Relaxed structures: Sc4Ni2GaGe4

Films of Sc4Ni2GaGe4 with (110) faces were cut to different thicknesses. Each has the bulk's composition, and bare surfaces. Indices refer to the conventional cell of the ordered crystal (C2/m). The in-plane lattice was held at the bulk's, and all atoms relaxed.

Sc4Ni2GaGe4 (C2/m), relaxed in r2SCAN:
{"group": "C2/m", "cell": {"a": 14.515, "b": 3.999, "c": 6.652, "beta": 107.85}, "sites": [["Ga", "2a", 0, 0, 0], ["Ge", "4i", 0.0679, 0, 0.665], ["Ge", "4i", 0.1946, 0, 0.2432], ["Ni", "4i", 0.2227, 0, 0.6206], ["Sc", "4i", 0.0854, 0.5, 0.3787], ["Sc", "4i", 0.1539, 0.5, 0.9348]]}

The (110) surface of Sc4Ni2GaGe4 (C2/m), 3.8 Å film, relaxed in PBEsol:
11
Lattice="6.5945 0 0 -2.1976 7.1477 0 0 0 16.1683" pbc="T T F"
Sc 2.248 6.446 6.929
Ge 0.861 3.889 6.959
Sc -1.215 5.709 7.075
Ni 3.261 4.049 7.298
Ge 4.139 1.925 7.424
Ga 0 1.103 8.084
Ge 2.456 0.282 8.744
Ni 1.136 5.305 8.871
Sc -0.982 3.646 9.093
Sc 2.149 2.908 9.239
Ge 3.535 5.466 9.209

The (110) surface of Sc4Ni2GaGe4 (C2/m), 7.6 Å film, relaxed in PBEsol:
22
Lattice="6.5945 0 0 -2.1976 7.1477 0 0 0 19.9836" pbc="T T F"
Sc 2.232 6.464 6.732
Sc -1.135 5.568 6.925
Ge 0.906 3.76 7.138
Ge 4.108 1.979 7.431
Ni 3.217 4.084 7.459
Ga -0.034 1.098 7.924
Ge 2.448 0.265 8.329
Ni 1.305 5.34 8.907
Ge 3.702 5.748 8.941
Sc -1.082 3.576 9.317
Sc 2.179 2.792 9.642
Sc 4.416 0.519 10.342
Sc -1.116 6.882 10.666
Ge 0.695 4.71 11.043
Ni 3.092 5.118 11.077
Ge 4.147 3.045 11.655
Ga 0.034 2.213 12.06
Ni 1.18 6.374 12.525
Ge 2.487 1.332 12.552
Ge 3.491 6.698 12.846
Sc -1.062 4.89 13.059
Sc 2.165 3.994 13.252

The (110) surface of Sc4Ni2GaGe4 (C2/m), 7.6 Å film, relaxed in r2SCAN:
22
Lattice="6.6508 -0.0024 0 -2.219 7.194 0 0 0 19.9836" pbc="T T F"
Sc 2.278 6.549 6.728
Sc -1.163 5.638 6.916
Ge 0.916 3.824 7.099
Ni 3.231 4.121 7.427
Ge 4.116 2.008 7.455
Ga -0.016 1.116 7.779
Ge 2.471 0.274 8.329
Ni 1.295 5.385 8.887
Ge 3.712 5.744 8.946
Sc -1.066 3.575 9.324
Sc 2.202 2.829 9.624
Sc 4.447 0.5 10.36
Sc -1.154 6.95 10.66
Ge 0.719 4.779 11.037
Ni 3.135 5.138 11.096
Ge 4.179 3.055 11.654
Ga 0.015 2.216 12.204
Ge 2.533 1.321 12.528
Ni 1.2 6.402 12.556
Ge 3.515 6.699 12.885
Sc -1.058 4.888 13.068
Sc 2.152 3.974 13.256

The (110) surface of Sc4Ni2GaGe4 (C2/m), 11.4 Å film, relaxed in PBEsol:
33
Lattice="6.5945 0 0 -2.1976 7.1477 0 0 0 23.7989" pbc="T T F"
Sc 2.248 6.463 6.743
Sc -1.163 5.569 6.957
Ge 0.889 3.761 7.153
Ge 4.123 2.001 7.487
Ni 3.191 4.084 7.451
Ga -0.003 1.096 7.689
Ge 2.463 0.272 8.284
Ni 1.236 5.328 8.974
Ge 3.653 5.709 8.961
Sc -1.054 3.601 9.362
Sc 2.146 2.806 9.629
Sc 4.434 0.567 10.282
Sc -1.04 6.774 10.573
Ni 3.07 5.146 11.129
Ge 0.715 4.71 11.181
Ge 4.099 3.1 11.614
Ga 0 2.207 11.899
Ge 2.495 1.314 12.185
Ge 3.681 6.851 12.618
Ni 1.327 6.416 12.669
Sc -1.158 4.787 13.226
Sc 2.16 3.847 13.517
Sc 4.449 1.608 14.17
Sc 1.054 0.813 14.437
Ge 0.743 5.852 14.838
Ni 3.161 6.234 14.824
Ge 4.131 4.142 15.515
Ga 0.003 3.318 16.11
Ni 3.404 0.33 16.348
Ge 2.472 2.413 16.312
Ge 5.706 0.653 16.646
Sc -1.035 5.992 16.842
Sc 2.149 5.098 17.056

The (110) surface of Sc4Ni2GaGe4 (C2/m), 11.4 Å film, relaxed in r2SCAN:
33
Lattice="6.6508 -0.0024 0 -2.219 7.194 0 0 0 23.7989" pbc="T T F"
Sc 2.277 6.527 6.732
Sc -1.183 5.629 6.936
Ge 0.9 3.815 7.113
Ni 3.214 4.115 7.414
Ga 0.011 1.157 7.538
Ge 4.145 2.023 7.506
Ge 2.483 0.284 8.263
Ge 3.672 5.719 8.949
Ni 1.232 5.373 8.955
Sc -1.057 3.619 9.353
Sc 2.165 2.845 9.603
Sc 4.471 0.558 10.273
Sc -1.064 6.835 10.557
Ni 3.086 5.169 11.126
Ge 0.718 4.762 11.173
Ge 4.124 3.116 11.616
Ga -0.001 2.221 11.899
Ge 2.525 1.323 12.183
Ge 3.712 6.871 12.626
Ni 1.344 6.465 12.673
Sc -1.157 4.801 13.242
Sc 2.178 3.881 13.526
Sc 4.484 1.594 14.196
Sc 1.055 0.823 14.446
Ge 0.758 5.915 14.85
Ni 3.198 6.261 14.844
Ge 4.167 4.155 15.535
Ge 2.504 2.417 16.293
Ga -0.012 3.285 16.261
Ni 3.435 0.324 16.385
Ge 5.749 0.624 16.686
Sc -1.037 6.007 16.863
Sc 2.153 5.106 17.067
